Relaxed surfaces of RuAl (Pm-3m)

Miller indices refer to the conventional cell with roughly a = 3.0 Å. A slab's termination, or an adsorbate's site, needn't be the most stable one. Unless it was free, the lattice is the bulk crystal's, which may come from another functional.

A (110) slab with H added as an adsorbate (Al16HRu16), relaxed in RPBE with the first 16 atoms held:
33
Lattice="6.0424 4.2726 0 -6.0424 4.2726 0 0 0 20.8289" pbc="T T F"
Ru -3.021 2.136 5.98
Ru 0 2.136 5.98
Ru 3.021 2.136 5.98
Al -4.532 4.273 5.986
Al -1.511 4.273 5.986
Al 1.511 4.273 5.986
Al 4.532 4.273 5.986
Ru 0 6.409 5.98
Ru 0 0 8.115
Al -1.511 2.136 8.099
Al 1.511 2.136 8.099
Ru -3.021 4.273 8.115
Ru 0 4.273 8.115
Ru 3.021 4.273 8.115
Al -1.511 6.409 8.099
Al 1.511 6.409 8.099
Ru -3.021 2.137 10.208
Ru 0.002 2.135 10.209
Ru 3.019 2.135 10.209
Al -1.516 4.274 10.232
Al 1.511 4.275 10.244
Al 4.537 4.274 10.232
Ru -0.001 6.41 10.208
Al -4.532 4.272 10.263
Al -1.508 2.141 12.33
Al 1.511 2.18 12.321
Ru -0.029 4.279 12.344
Ru 3.05 4.279 12.344
Al -1.513 6.414 12.33
Al 1.511 6.385 12.327
Ru -0.005 0.003 12.404
Ru -3.016 4.276 12.404
H -4.532 4.599 13.337

A (110) slab with H added as an adsorbate (Al16HRu16), relaxed in RPBE with the first 16 atoms held:
33
Lattice="6.0424 4.2726 0 -6.0424 4.2726 0 0 0 20.8289" pbc="T T F"
Ru -3.021 2.136 5.98
Ru 0 2.136 5.98
Ru 3.021 2.136 5.98
Al -4.532 4.273 5.986
Al -1.511 4.273 5.986
Al 1.511 4.273 5.986
Al 4.532 4.273 5.986
Ru 0 6.409 5.98
Ru 0 0 8.115
Al -1.511 2.136 8.099
Al 1.511 2.136 8.099
Ru -3.021 4.273 8.115
Ru 0 4.273 8.115
Ru 3.021 4.273 8.115
Al -1.511 6.409 8.099
Al 1.511 6.409 8.099
Ru -3.019 2.134 10.215
Ru 0 2.144 10.221
Ru 3.019 2.134 10.216
Al -4.536 4.264 10.241
Al -1.522 4.265 10.218
Al 1.522 4.265 10.218
Al 4.537 4.264 10.241
Ru 0 6.384 10.231
Ru -2.967 4.293 12.348
Ru 0 4.344 12.32
Ru 2.97 4.292 12.348
Al -1.532 6.482 12.346
Al 1.534 6.48 12.347
Ru 0.004 0.055 12.373
Al -1.5 2.138 12.355
Al 1.5 2.14 12.356
H 0.028 1.234 13.582
